Relaxed point defects in Sc2ZnGeS6 (P21/c)

Each is one defect in a periodic cell, named by the atoms that it adds and removes. Nearby atoms may have rearranged, and its site needn't be the most stable one. Unless it was free, the lattice is the bulk crystal's, which may come from another functional.

Zn in place of one S atom (Ge8S47Sc16Zn9, charge -1, atomic moments summing to 0.7 μB), relaxed in r2SCAN:
80
Lattice="-7.4158 0 -10.0119 7.4873 0 -10.0127 7.4516 -12.3297 -0.0004" pbc="T T T"
S 0.931 -1.268 -19.174
S 4.68 -8.241 -19.099
Zn 6.544 -8.676 -17.692
S 6.49 -10.973 -17.32
Zn 0.996 -2.569 -17.246
Sc 2.809 -4.779 -15.985
S 2.973 -2.124 -16.007
S 6.502 -7.377 -15.808
S 2.893 -7.326 -15.694
S -0.706 -2.38 -15.668
S 8.44 -10.132 -14.094
S 1.1 -4.993 -14.086
S 4.775 -4.944 -14.139
S 4.631 -10.227 -13.975
Sc 8.317 -7.491 -14.013
Sc 4.754 -7.595 -13.902
Sc 0.961 -7.533 -13.902
S 4.778 -1.515 -12.969
Ge 10.224 -9.779 -12.815
S -2.851 -1.563 -12.768
Ge 2.839 -9.901 -12.682
Zn 6.58 -9.828 -12.659
S 0.843 -1.329 -12.718
S 10.254 -7.62 -12.295
Ge -2.815 -3.75 -12.252
Ge 4.728 -3.666 -12.317
Zn 0.921 -3.61 -12.319
S -0.888 -7.506 -12.22
S 6.584 -7.549 -12.236
S 2.866 -7.745 -12.139
Sc 2.88 -1.292 -11.357
Sc -0.99 -1.403 -11.121
Sc 6.577 -1.289 -11.064
S 10.193 -11.028 -10.966
S -0.999 -3.995 -10.952
S 2.917 -3.887 -11.023
S 6.477 -3.946 -10.982
Sc -4.789 -1.458 -10.999
S 2.847 -11.162 -10.807
S 6.498 -11.19 -10.801
S 4.477 -0.97 -9.51
S -2.793 -1.244 -9.158
Sc 8.304 -10.79 -9.061
Sc 12.19 -10.821 -9.121
S 1.025 -8.356 -8.978
S 4.611 -8.328 -8.952
S 8.41 -8.292 -9.042
Sc 0.859 -10.985 -8.92
Sc 4.754 -10.917 -8.908
Zn 2.427 -0.889 -8.291
S 0.962 -4.824 -7.856
Ge 2.804 -8.656 -7.675
Ge 10.282 -8.566 -7.729
S 8.467 -4.853 -7.672
S -2.768 -4.684 -7.745
Zn 0.82 -2.552 -7.686
Zn 6.549 -8.683 -7.621
S 4.822 -4.928 -7.569
S 10.232 -10.889 -7.406
Ge 5.111 -2.589 -7.388
S 6.585 -10.996 -7.285
Ge -2.761 -2.513 -7.283
S 2.813 -10.846 -7.209
S 2.967 -2.137 -6.262
Sc 2.806 -4.661 -6.152
Sc -0.777 -4.799 -6.086
S -0.9 -2.154 -6.124
Sc 6.691 -4.866 -5.897
S 2.81 -7.381 -5.836
S 6.575 -7.497 -5.693
S 1.004 -4.912 -4.26
S 4.623 -4.955 -4.117
S 4.587 -10.174 -3.998
S 8.485 -10.187 -3.984
Sc 4.766 -7.581 -3.928
Zn 6.555 -9.766 -2.675
S 0.92 -1.348 -2.736
Zn 0.886 -3.643 -2.375
S 2.795 -4.067 -0.972
S 6.58 -11.048 -0.818

Zn in place of one Ge atom (Ge7S48Sc16Zn9, charge -2), relaxed in r2SCAN:
80
Lattice="-7.4158 0 -10.0119 7.4873 0 -10.0127 7.4516 -12.3297 -0.0004" pbc="T T T"
S 1.033 -1.228 -19.245
S 4.664 -8.332 -19.011
Zn 6.592 -8.714 -17.668
S 6.6 -10.993 -17.259
Zn 0.926 -2.504 -17.339
Sc 2.74 -4.734 -16.128
S 2.922 -2.134 -16.054
S 2.874 -7.395 -15.872
S -0.845 -2.194 -15.943
S 6.538 -7.399 -15.807
S 1.021 -4.956 -14.258
S 4.689 -4.949 -14.195
S 4.641 -10.198 -13.987
S 8.492 -10.167 -14.01
Sc 4.79 -7.579 -13.952
Sc 0.895 -7.502 -13.996
Sc 8.356 -7.508 -13.998
S -2.754 -1.485 -12.777
S 4.7 -1.517 -12.809
S 0.99 -1.33 -12.756
Ge 2.835 -9.847 -12.719
Ge 10.281 -9.831 -12.725
Zn 6.585 -9.808 -12.648
Zn 0.983 -3.619 -12.426
S 10.288 -7.655 -12.258
S -0.878 -7.501 -12.26
S 6.575 -7.524 -12.26
Ge -2.75 -3.669 -12.334
Ge 4.705 -3.693 -12.324
S 2.844 -7.672 -12.25
S -0.948 -3.996 -11.056
S 2.902 -4.042 -11.055
Sc -4.728 -1.434 -11.099
Sc -0.793 -1.375 -11.063
S 6.493 -4.013 -11.037
Sc 2.805 -1.423 -11.043
Sc 6.578 -1.361 -11.003
S 2.858 -11.11 -10.852
S 10.293 -11.087 -10.863
S 6.525 -11.103 -10.78
S -2.785 -1.238 -9.18
S 0.988 -1.23 -9.234
S 4.663 -1.212 -9.232
Sc 0.887 -10.983 -8.959
Sc 8.342 -10.989 -8.964
Sc 12.226 -11.016 -8.957
S 1.039 -8.342 -8.994
S 4.626 -8.333 -8.977
S 8.481 -8.346 -8.995
Sc 4.771 -10.931 -8.925
S 0.92 -4.791 -7.805
S 8.415 -4.797 -7.81
S -2.769 -4.666 -7.786
Ge 10.287 -8.67 -7.723
Ge 2.825 -8.649 -7.69
S 4.681 -4.792 -7.736
Zn 6.563 -8.692 -7.627
Ge -2.768 -2.49 -7.299
Zn 0.978 -2.5 -7.319
Zn 4.684 -2.477 -7.252
S 6.563 -10.989 -7.241
S 2.825 -10.839 -7.231
S 10.277 -10.844 -7.241
Sc 2.797 -4.616 -6.156
Sc -0.803 -4.788 -6.076
Sc 6.555 -4.677 -6.123
S -0.988 -2.16 -6.017
S 2.781 -2.149 -5.956
S 2.819 -7.391 -5.839
S 6.519 -7.404 -5.769
S 0.979 -4.962 -4.247
S 4.65 -4.933 -4.172
S 4.6 -10.186 -3.978
S 8.461 -10.165 -3.992
Sc 4.756 -7.562 -3.959
S 0.892 -1.337 -2.744
Zn 6.544 -9.781 -2.642
Zn 0.902 -3.628 -2.413
S 2.855 -4.028 -1.055
S 6.516 -11.076 -0.781

Zn in place of one Ge atom (Ge7S48Sc16Zn9, charge -1, atomic moments summing to 0.7 μB), relaxed in r2SCAN:
80
Lattice="-7.4158 0 -10.0119 7.4873 0 -10.0127 7.4516 -12.3297 -0.0004" pbc="T T T"
S 1.03 -1.225 -19.254
S 4.662 -8.32 -19.007
Zn 6.588 -8.709 -17.662
Zn 0.989 -2.513 -17.365
S 6.598 -10.991 -17.263
Sc 2.763 -4.75 -16.108
S 2.935 -2.139 -16.054
S -0.834 -2.226 -16.011
S 2.874 -7.399 -15.866
S 6.539 -7.399 -15.8
S 1.033 -4.959 -14.243
S 4.691 -4.952 -14.188
S 4.642 -10.203 -13.99
S 8.491 -10.167 -14.017
Sc 0.902 -7.518 -13.982
Sc 8.351 -7.52 -13.986
Sc 4.789 -7.591 -13.945
S -2.754 -1.497 -12.801
S 4.7 -1.516 -12.812
S 0.973 -1.347 -12.775
Ge 2.837 -9.851 -12.721
Zn 6.585 -9.811 -12.652
Ge 10.277 -9.833 -12.729
Zn 0.977 -3.629 -12.404
S 10.286 -7.657 -12.254
S -0.876 -7.505 -12.256
S 6.573 -7.528 -12.254
Ge -2.749 -3.675 -12.322
Ge 4.704 -3.691 -12.319
S 2.845 -7.676 -12.245
Sc -4.719 -1.425 -11.099
Sc -0.805 -1.367 -11.064
Sc 2.797 -1.41 -11.062
S -0.953 -3.995 -11.041
S 2.903 -4.034 -11.047
S 6.491 -4.004 -11.031
Sc 6.584 -1.349 -11.022
S 2.857 -11.108 -10.851
S 10.292 -11.085 -10.866
S 6.523 -11.103 -10.783
S -2.785 -1.23 -9.188
S 0.989 -1.227 -9.248
S 4.661 -1.195 -9.243
Sc 0.885 -10.969 -8.964
Sc 8.341 -10.973 -8.969
Sc 12.225 -10.985 -8.962
S 1.032 -8.33 -8.989
S 4.624 -8.304 -8.97
S 8.48 -8.333 -8.994
Sc 4.768 -10.911 -8.931
S 0.926 -4.797 -7.789
S 8.414 -4.804 -7.789
S -2.769 -4.674 -7.792
Ge 10.284 -8.665 -7.722
Ge 2.819 -8.642 -7.693
S 4.691 -4.738 -7.698
Zn 6.564 -8.689 -7.631
Ge -2.768 -2.497 -7.318
Zn 0.935 -2.506 -7.35
Zn 4.68 -2.423 -7.28
S 6.561 -10.982 -7.246
S 2.823 -10.831 -7.237
S 10.276 -10.841 -7.248
Sc -0.819 -4.802 -6.06
Sc 2.768 -4.664 -6.111
Sc 6.59 -4.748 -6.07
S -0.994 -2.164 -6.027
S 2.771 -2.167 -6.011
S 2.821 -7.389 -5.834
S 6.519 -7.408 -5.765
S 0.967 -4.957 -4.233
S 4.651 -4.935 -4.167
S 4.598 -10.187 -3.978
S 8.463 -10.168 -3.995
Sc 4.753 -7.574 -3.942
S 0.905 -1.343 -2.758
Zn 6.546 -9.785 -2.647
Zn 0.907 -3.628 -2.393
S 2.859 -4.025 -1.043
S 6.516 -11.075 -0.785

Sc in place of one S atom (Ge8S47Sc17Zn8, charge +1), loosely relaxed in r2SCAN:
80
Lattice="-7.4158 0 -10.0119 7.4873 0 -10.0127 7.4516 -12.3297 -0.0004" pbc="T T T"
S 1.012 -1.318 -19.248
S 4.584 -8.278 -18.984
Zn 0.963 -2.579 -17.354
S 6.626 -10.79 -17.266
Sc 2.76 -4.78 -16.117
S 2.943 -2.181 -16.069
S -0.979 -2.206 -16.041
S 6.556 -7.509 -15.859
S 2.872 -7.407 -15.771
S 4.68 -4.984 -14.217
S 1.011 -4.919 -14.239
Sc 8.392 -7.543 -14.054
S 8.52 -10.181 -13.962
Sc 4.876 -7.584 -13.986
S 4.592 -10.144 -13.86
Sc 0.945 -7.476 -13.919
S 4.689 -1.566 -12.809
S -2.743 -1.539 -12.782
S 0.961 -1.31 -12.781
Ge 10.284 -9.831 -12.656
Ge 2.795 -9.83 -12.595
Zn 6.623 -9.772 -12.574
Zn 0.957 -3.571 -12.419
S 6.628 -7.472 -12.295
Ge -2.756 -3.709 -12.298
Ge 4.714 -3.739 -12.332
S 10.271 -7.637 -12.221
S 2.769 -7.62 -12.017
S -0.773 -7.464 -12.012
S 2.876 -4.067 -11.061
S 6.511 -4.056 -11.069
Sc -4.697 -1.457 -11.09
Sc 2.758 -1.396 -11.095
Sc 6.621 -1.416 -11.075
S -0.927 -4.018 -11.02
Sc -0.82 -1.311 -11.043
S 2.818 -11.105 -10.775
S 10.299 -11.098 -10.797
S 6.524 -11.099 -10.734
Sc 0.857 -6.903 -9.97
S 0.999 -1.253 -9.258
S -2.797 -1.212 -9.174
S 4.675 -1.236 -9.174
S 4.879 -8.262 -9.017
Sc 0.848 -11.142 -8.917
Sc 8.315 -10.972 -8.882
Sc 12.215 -10.851 -8.872
Sc 4.756 -10.782 -8.852
S 8.447 -8.35 -8.905
Zn -0.621 -8.517 -8.095
Ge 2.753 -8.287 -8.086
S 0.944 -5.08 -7.972
S 8.378 -4.865 -7.772
S -2.818 -4.739 -7.846
S 4.708 -4.739 -7.815
Ge 10.257 -8.674 -7.66
Zn 6.592 -8.739 -7.517
Zn 0.932 -2.692 -7.53
S 2.728 -10.491 -7.372
Ge 4.671 -2.552 -7.354
Ge -2.773 -2.549 -7.374
S 6.54 -11.03 -7.161
S 10.277 -10.854 -7.174
Sc -0.895 -4.966 -6.125
Sc 2.778 -4.883 -6.106
Sc 6.616 -4.837 -6.053
S -0.928 -2.343 -6.127
S 2.813 -2.284 -6.135
S 2.916 -7.413 -5.84
S 6.533 -7.428 -5.642
S 0.947 -4.932 -4.343
S 4.658 -4.956 -4.16
S 4.649 -10.136 -3.876
S 8.446 -10.094 -3.91
Sc 4.692 -7.563 -3.898
S 0.93 -1.355 -2.769
Zn 6.567 -9.794 -2.52
Zn 0.921 -3.648 -2.457
S 2.839 -4.067 -1.057
S 6.476 -11.165 -0.735

Sc in place of one S atom (Ge8S47Sc17Zn8, charge +3), loosely relaxed in r2SCAN:
80
Lattice="-7.4158 0 -10.0119 7.4873 0 -10.0127 7.4516 -12.3297 -0.0004" pbc="T T T"
S 1.025 -1.164 -19.216
S 4.686 -8.281 -18.991
Zn 6.616 -8.653 -17.603
Zn 0.789 -2.497 -17.413
S 6.635 -10.929 -17.205
Sc 2.711 -4.777 -16.2
S 2.785 -2.23 -16.119
S -1.042 -2.201 -16.039
S 2.839 -7.357 -15.849
S 6.544 -7.382 -15.708
S 1.007 -4.913 -14.28
S 4.608 -4.947 -14.198
S 4.66 -10.115 -13.955
S 8.488 -10.085 -13.984
Sc 8.433 -7.473 -13.984
Sc 0.874 -7.529 -13.922
Sc 4.734 -7.539 -13.922
S -2.792 -1.46 -12.798
S 0.989 -1.331 -12.773
Ge 2.833 -9.811 -12.691
Ge 10.284 -9.832 -12.673
S 4.722 -1.587 -12.733
Zn 6.593 -9.801 -12.625
Zn 0.936 -3.605 -12.396
Ge 4.586 -3.745 -12.296
Ge -2.77 -3.625 -12.309
S 2.833 -7.624 -12.213
S 10.283 -7.639 -12.2
S -0.88 -7.489 -12.203
S 6.606 -7.435 -12.115
S -0.978 -3.988 -11.05
Sc -4.736 -1.379 -11.089
Sc -0.823 -1.362 -11.098
S 2.83 -4.083 -10.994
S 6.437 -4.109 -10.966
Sc 2.759 -1.427 -11.043
Sc 6.581 -1.252 -10.936
S 2.858 -11.055 -10.82
S 6.535 -11.084 -10.774
S 10.312 -11.099 -10.81
Sc 6.794 -6.433 -9.746
S 0.948 -1.257 -9.235
S -2.813 -1.197 -9.184
S 4.636 -1.274 -9.119
Sc 8.338 -11.073 -8.973
S 8.424 -8.313 -8.965
S 1.025 -8.209 -9.008
Sc 12.229 -10.961 -8.851
Sc 0.903 -10.886 -8.922
Sc 4.788 -10.929 -8.948
S 4.777 -8.109 -8.94
S 8.072 -4.921 -7.911
S -2.835 -4.68 -7.829
Ge 10.341 -8.601 -7.695
Ge 2.798 -8.456 -7.714
S 0.929 -4.772 -7.724
Zn 6.57 -8.793 -7.455
Ge 4.579 -2.838 -7.368
Ge -2.844 -2.486 -7.337
Zn 0.881 -2.465 -7.306
S 6.556 -11.036 -7.229
S 10.222 -10.754 -7.213
S 2.898 -10.616 -7.238
Sc -0.911 -4.78 -6.076
S -1.095 -2.161 -6.009
S 2.834 -2.066 -6.031
Sc 6.544 -4.717 -5.857
Sc 2.585 -4.558 -5.944
S 2.887 -7.217 -5.848
S 6.478 -7.338 -5.734
S 0.86 -4.893 -4.174
S 4.564 -4.925 -4.159
S 8.46 -10.145 -3.961
S 4.592 -10.176 -3.938
Sc 4.75 -7.588 -3.868
S 0.823 -1.346 -2.7
Zn 6.54 -9.783 -2.6
Zn 0.951 -3.594 -2.321
S 2.856 -4.001 -1.002
S 6.484 -11.048 -0.709

Sc in place of one S atom (Ge8S47Sc17Zn8, charge +5), loosely relaxed in r2SCAN:
80
Lattice="-7.4158 0 -10.0119 7.4873 0 -10.0127 7.4516 -12.3297 -0.0004" pbc="T T T"
S 1.034 -1.272 -19.416
S 4.67 -8.364 -18.926
Zn 6.669 -8.782 -17.634
Zn 0.968 -2.524 -17.509
S 6.632 -11.076 -17.263
Sc 2.765 -4.693 -16.155
S -0.954 -2.109 -16.126
S 2.913 -2.075 -16.139
S 6.571 -7.508 -15.752
S 2.901 -7.373 -15.792
S 1.005 -4.867 -14.299
S 4.69 -4.989 -14.229
S 4.713 -10.259 -13.99
S 8.511 -10.222 -14
Sc 0.908 -7.39 -13.967
Sc 4.828 -7.634 -13.868
Sc 8.378 -7.591 -13.905
S -2.819 -1.53 -13
S 4.779 -1.53 -13.007
S 0.963 -1.312 -12.751
Ge 2.948 -9.886 -12.711
Ge 10.289 -9.882 -12.722
Zn 6.643 -9.856 -12.607
Ge -2.797 -3.719 -12.405
Ge 4.768 -3.716 -12.394
Zn 0.966 -3.621 -12.406
S 2.825 -7.735 -12.233
S 10.321 -7.721 -12.197
S 6.603 -7.574 -12.18
S -0.84 -7.53 -12.242
Sc 2.954 -1.425 -11.385
Sc -1.015 -1.391 -11.342
Sc -4.697 -1.394 -11.215
Sc 6.641 -1.302 -11.187
S -0.997 -3.951 -11.089
S 2.949 -3.964 -11.1
S 6.571 -3.92 -11.121
S 2.909 -11.143 -10.86
S 10.319 -11.168 -10.82
S 6.642 -11.202 -10.727
S -2.722 -1.238 -9.283
S 4.592 -1.206 -9.299
Sc 8.445 -10.636 -9.101
Sc 0.931 -11.019 -8.961
S 1.079 -8.395 -8.996
S 4.7 -8.408 -8.958
Sc 4.792 -10.979 -8.937
Sc 12.3 -10.947 -8.942
S 8.521 -8.199 -8.923
S 0.931 -4.915 -7.855
S 8.398 -4.809 -7.826
S -2.721 -4.611 -7.813
S 4.62 -4.597 -7.835
Ge 2.857 -8.743 -7.713
Zn 6.589 -8.653 -7.584
Ge 10.315 -8.601 -7.613
Ge -2.789 -2.446 -7.384
Ge 4.71 -2.431 -7.418
S 6.786 -11.082 -7.211
S 2.893 -10.926 -7.238
S 10.222 -10.897 -7.213
Zn 0.909 -2.823 -7.191
S 2.77 -1.948 -6.208
Sc -0.862 -5.026 -6.067
Sc 2.749 -4.973 -6.13
Sc 6.615 -4.767 -6.12
S -0.914 -2.038 -6.098
S 2.854 -7.495 -5.832
S 6.521 -7.373 -5.757
Sc 8.426 -12.244 -5.564
S 0.981 -4.98 -4.313
S 4.642 -4.965 -4.244
S 4.603 -10.24 -3.983
S 8.474 -10.195 -3.979
Sc 4.762 -7.617 -3.901
S 0.938 -1.238 -3.037
Zn 6.458 -9.788 -2.612
Zn 0.932 -3.592 -2.54
S 2.807 -3.974 -1.131
S 6.53 -11.096 -0.778

Sc in place of one S atom (Ge8S47Sc17Zn8, charge -1), loosely relaxed in r2SCAN:
80
Lattice="-7.4158 0 -10.0119 7.4873 0 -10.0127 7.4516 -12.3297 -0.0004" pbc="T T T"
S 1.157 -1.252 -19.318
S 4.729 -8.271 -19.075
Zn 6.687 -8.668 -17.747
Zn 0.942 -2.618 -17.503
S 6.668 -10.965 -17.351
S -0.941 -2.24 -16.15
Sc 2.781 -4.681 -16.1
S 2.911 -7.389 -15.928
S 6.553 -7.403 -15.854
S 2.412 -2.285 -15.678
S 0.945 -5.054 -14.286
S 4.692 -10.191 -14.102
S 8.541 -10.173 -14.145
Sc 0.927 -7.617 -14.071
Sc 8.389 -7.531 -14.092
S 4.637 -4.945 -14.127
Sc 4.807 -7.545 -14.016
Ge 10.354 -9.842 -12.898
S 1.157 -1.319 -12.922
Ge 2.902 -9.913 -12.804
Zn 6.627 -9.762 -12.796
S -2.62 -1.952 -12.815
S 4.808 -1.482 -12.793
Zn 0.849 -3.531 -12.679
S -0.891 -7.575 -12.411
S 6.636 -7.499 -12.352
S 2.851 -7.733 -12.333
Ge -2.665 -4.248 -12.108
Ge 4.434 -3.711 -12.091
Sc -0.738 -1.273 -11.291
Sc 2.87 -1.212 -11.19
Sc -4.377 -1.625 -11.073
Sc 6.655 -1.455 -11.083
S 2.92 -11.189 -10.967
S 10.385 -11.023 -10.956
S 6.475 -3.984 -11.014
S 6.675 -11.029 -10.934
S -0.41 -3.84 -10.821
S -2.469 -1.24 -9.413
S 1.153 -1.188 -9.306
S 4.711 -1.201 -9.256
S 1.075 -8.394 -9.157
S 4.681 -8.355 -9.154
Sc 0.953 -11.038 -9.09
Sc 4.868 -11.006 -9.147
Sc 8.42 -10.98 -9.072
S 8.566 -8.343 -9.124
Sc 12.317 -10.861 -9.023
Sc -0.47 -2.973 -8.497
S 4.619 -4.638 -8.027
Ge 2.875 -8.72 -7.893
Zn 6.617 -8.751 -7.833
Ge 10.331 -8.62 -7.793
S 8.433 -4.896 -7.827
S 0.75 -4.973 -7.739
S -2.72 -4.11 -7.599
S 6.622 -11.025 -7.39
S 2.92 -10.898 -7.412
Ge 4.725 -2.511 -7.426
S 10.358 -10.807 -7.345
Ge -3.143 -1.763 -6.787
Sc 6.544 -4.919 -6.197
Sc 2.737 -4.822 -6.235
S 2.962 -2.267 -6.111
S 2.825 -7.482 -6.033
S -0.716 -2.213 -6
S 6.624 -7.511 -5.948
Sc -0.901 -4.78 -5.843
Zn 1.107 -1.663 -4.924
S 4.599 -5.118 -4.551
Sc 4.793 -7.593 -4.2
S 1.066 -4.932 -4.224
S 4.65 -10.267 -4.136
S 8.51 -10.253 -4.071
Zn 6.547 -9.856 -2.744
S 1.101 -1.389 -2.731
S 2.883 -7.675 -2.418
Zn 0.965 -3.791 -2.224
S 6.551 -11.15 -0.868
S 2.731 -4.059 -0.786

Sc in place of one S atom (Ge8S47Sc17Zn8, charge -3), loosely relaxed in r2SCAN:
80
Lattice="-7.4158 0 -10.0119 7.4873 0 -10.0127 7.4516 -12.3297 -0.0004" pbc="T T T"
S 1.027 -1.128 -19.175
S 4.613 -8.31 -19.1
Zn 6.572 -8.679 -17.851
S 6.612 -10.933 -17.332
Zn 0.913 -2.429 -17.325
Sc 2.881 -4.795 -16.098
S -1.037 -2.195 -16.075
S 2.806 -7.435 -15.97
S 2.909 -2.181 -16.05
S 6.67 -7.47 -15.924
S 4.674 -5.105 -14.492
Sc 4.819 -7.591 -14.193
S 4.649 -10.253 -14.115
S 8.501 -10.168 -14.038
Sc 0.883 -7.541 -14.026
Sc 8.411 -7.52 -14
S 1.218 -4.967 -14.042
Ge 2.852 -9.865 -12.848
Ge 10.263 -9.863 -12.711
Zn 6.554 -9.799 -12.736
S -2.78 -1.52 -12.672
S 0.971 -1.431 -12.694
S 4.692 -1.89 -12.623
S 2.884 -7.694 -12.396
S 6.516 -7.517 -12.385
S -0.885 -7.501 -12.325
S 10.26 -7.698 -12.169
Ge -2.761 -3.666 -12.094
Zn 1.001 -3.673 -12.127
Ge 4.594 -4.157 -11.967
Sc 2.844 -1.508 -10.97
Sc -4.762 -1.391 -10.997
Sc -0.799 -1.332 -10.991
S 2.865 -11.073 -10.942
S 10.257 -11.123 -10.87
Sc 6.504 -1.38 -10.922
S 6.51 -11.072 -10.849
S -0.959 -3.974 -10.836
S 2.677 -3.967 -10.529
S 6.61 -3.975 -10.459
S 0.646 -8.366 -9.518
S 5.019 -7.915 -9.217
S 4.655 -1.187 -9.156
Sc 0.882 -10.794 -9.079
S 8.477 -8.274 -9.067
S 0.946 -1.146 -9.147
S -2.809 -1.047 -9.124
Sc 12.221 -11.023 -8.999
Sc 8.293 -10.942 -9.019
Sc 4.732 -10.552 -9.039
Sc 5.986 -5.535 -8.552
Ge 2.564 -7.956 -8.139
S -2.804 -4.584 -7.915
Ge 10.27 -8.669 -7.819
Zn 6.628 -8.593 -7.633
S 1.031 -4.92 -7.63
S 8.214 -4.821 -7.597
S 2.805 -10.25 -7.524
Ge 4.792 -3.171 -7.486
Zn 1.03 -2.612 -7.395
S 6.479 -10.835 -7.301
S 10.226 -10.826 -7.309
Ge -2.77 -2.412 -7.345
S 3.048 -2.342 -6.183
Sc -0.938 -4.86 -6.109
S -0.963 -2.203 -6.062
S 6.466 -7.234 -5.799
Sc 2.596 -4.761 -5.688
S 2.849 -7.234 -5.616
Sc 6.678 -4.619 -5.507
S 8.424 -10.175 -4.065
S 4.564 -10.176 -4.004
S 0.745 -4.898 -4.048
S 4.613 -4.89 -3.973
Sc 4.656 -7.564 -3.934
Zn 6.517 -9.792 -2.669
S 0.857 -1.467 -2.65
Zn 0.875 -3.709 -2.099
S 6.44 -11.149 -0.87
S 2.84 -4.017 -0.828

Sc in place of one S atom (Ge8S47Sc17Zn8, charge +2, atomic moments summing to 0.7 μB), loosely relaxed in r2SCAN:
80
Lattice="-7.4158 0 -10.0119 7.4873 0 -10.0127 7.4516 -12.3297 -0.0004" pbc="T T T"
S 1.021 -1.174 -19.215
S 4.681 -8.3 -18.995
Zn 6.6 -8.67 -17.621
Zn 0.792 -2.534 -17.43
S 6.626 -10.946 -17.194
Sc 2.71 -4.776 -16.194
S 2.782 -2.225 -16.122
S -1.033 -2.21 -16.04
S 2.841 -7.363 -15.848
S 6.54 -7.382 -15.734
S 1.009 -4.917 -14.267
S 4.599 -4.95 -14.199
S 4.656 -10.126 -13.962
S 8.491 -10.099 -13.988
Sc 8.45 -7.468 -14.007
Sc 0.854 -7.533 -13.923
Sc 4.748 -7.55 -13.937
S -2.785 -1.448 -12.781
S 0.988 -1.339 -12.759
Ge 2.827 -9.813 -12.703
Ge 10.271 -9.838 -12.664
S 4.716 -1.588 -12.729
Zn 6.598 -9.799 -12.631
Zn 0.935 -3.61 -12.383
Ge 4.593 -3.747 -12.293
Ge -2.766 -3.611 -12.293
S 10.27 -7.653 -12.169
S 2.833 -7.627 -12.228
S -0.894 -7.489 -12.206
S 6.611 -7.448 -12.168
Sc -4.74 -1.368 -11.074
Sc -0.821 -1.352 -11.076
S 2.833 -4.087 -10.99
S 6.424 -4.114 -10.955
S -0.976 -3.98 -11.03
Sc 2.761 -1.434 -11.031
Sc 6.58 -1.259 -10.926
S 6.557 -11.089 -10.78
S 10.311 -11.114 -10.804
S 2.859 -11.048 -10.832
Sc 6.823 -6.492 -9.789
S 0.955 -1.263 -9.217
S -2.812 -1.167 -9.173
S 0.906 -8.256 -9.085
S 4.961 -8.072 -9.084
S 4.633 -1.287 -9.11
Sc 8.343 -11.069 -8.956
Sc 4.794 -10.856 -8.96
S 8.473 -8.344 -8.956
Sc 0.911 -10.85 -8.911
Sc 12.235 -10.977 -8.844
S 8.102 -4.935 -7.88
Ge 2.786 -8.344 -7.814
S -2.837 -4.665 -7.831
Ge 10.354 -8.62 -7.687
S 0.94 -4.785 -7.702
Zn 6.592 -8.762 -7.484
Ge 4.576 -2.861 -7.356
S 2.899 -10.551 -7.301
Ge -2.844 -2.47 -7.337
Zn 0.902 -2.479 -7.287
S 6.551 -11.009 -7.23
S 10.238 -10.774 -7.198
Sc -0.92 -4.784 -6.077
S -1.089 -2.161 -6.01
S 2.844 -2.08 -6.008
Sc 6.555 -4.724 -5.858
Sc 2.572 -4.595 -5.884
S 2.846 -7.199 -5.751
S 6.458 -7.34 -5.731
S 0.815 -4.874 -4.154
S 4.581 -4.905 -4.135
S 8.44 -10.145 -3.959
S 4.576 -10.17 -3.937
Sc 4.708 -7.574 -3.866
S 0.826 -1.344 -2.692
Zn 6.515 -9.782 -2.59
Zn 0.924 -3.591 -2.294
S 2.852 -3.991 -0.996
S 6.473 -11.067 -0.714

Sc in place of one S atom (Ge8S47Sc17Zn8, charge +4, atomic moments summing to 0.6 μB), loosely relaxed in r2SCAN:
80
Lattice="-7.4158 0 -10.0119 7.4873 0 -10.0127 7.4516 -12.3297 -0.0004" pbc="T T T"
S 1.018 -1.164 -19.233
S 4.678 -8.228 -19
Zn 6.614 -8.629 -17.616
Zn 0.828 -2.548 -17.473
S 6.621 -10.91 -17.229
Sc 2.736 -4.784 -16.19
S 2.771 -2.233 -16.125
S -1.015 -2.234 -16.047
S 2.836 -7.359 -15.841
S 6.54 -7.384 -15.708
S 4.61 -4.953 -14.192
S 1.052 -4.929 -14.238
S 4.658 -10.129 -13.963
S 8.486 -10.103 -13.998
Sc 8.424 -7.506 -13.98
Sc 0.889 -7.559 -13.893
Sc 4.727 -7.556 -13.926
S -2.789 -1.472 -12.81
S 0.966 -1.341 -12.794
Ge 2.838 -9.825 -12.69
Ge 10.279 -9.838 -12.685
S 4.724 -1.583 -12.743
Zn 6.591 -9.835 -12.638
Zn 0.932 -3.609 -12.364
Ge 4.588 -3.739 -12.295
Ge -2.77 -3.631 -12.301
S 2.842 -7.638 -12.201
S 10.274 -7.646 -12.197
S -0.88 -7.504 -12.193
S 6.601 -7.462 -12.122
Sc -4.723 -1.379 -11.091
Sc -0.836 -1.361 -11.094
Sc 2.737 -1.414 -11.089
S 2.837 -4.066 -10.981
S 6.43 -4.104 -10.951
S -0.983 -3.996 -11.039
Sc 6.606 -1.239 -10.98
S 2.863 -11.062 -10.817
S 6.537 -11.091 -10.772
S 10.31 -11.096 -10.822
Sc 6.805 -6.463 -9.786
S 0.96 -1.258 -9.25
S -2.813 -1.195 -9.183
S 4.629 -1.195 -9.139
Sc 8.341 -11.067 -8.975
S 8.427 -8.311 -8.963
S 1.025 -8.195 -9.015
Sc 0.908 -10.875 -8.929
Sc 4.792 -10.921 -8.943
Sc 12.232 -10.86 -8.891
S 4.783 -8.103 -8.934
S 8.059 -4.942 -7.883
S -2.834 -4.679 -7.839
Ge 10.342 -8.585 -7.694
Ge 2.795 -8.454 -7.723
S 0.948 -4.783 -7.701
Zn 6.576 -8.798 -7.457
Ge -2.855 -2.486 -7.342
Zn 0.833 -2.481 -7.343
Ge 4.567 -2.482 -7.298
S 6.563 -11.039 -7.228
S 10.24 -10.742 -7.231
S 2.896 -10.609 -7.238
Sc -0.935 -4.792 -6.073
S -1.1 -2.167 -6.017
S 2.791 -2.062 -6.006
Sc 2.529 -4.618 -5.866
S 2.885 -7.223 -5.841
Sc 6.615 -4.809 -5.78
S 6.487 -7.362 -5.714
S 4.57 -4.926 -4.168
S 0.817 -4.906 -4.147
S 8.467 -10.159 -3.966
S 4.588 -10.179 -3.949
Sc 4.744 -7.6 -3.847
S 0.845 -1.362 -2.722
Zn 6.539 -9.795 -2.619
Zn 0.947 -3.607 -2.29
S 2.86 -4.008 -0.994
S 6.497 -11.046 -0.726
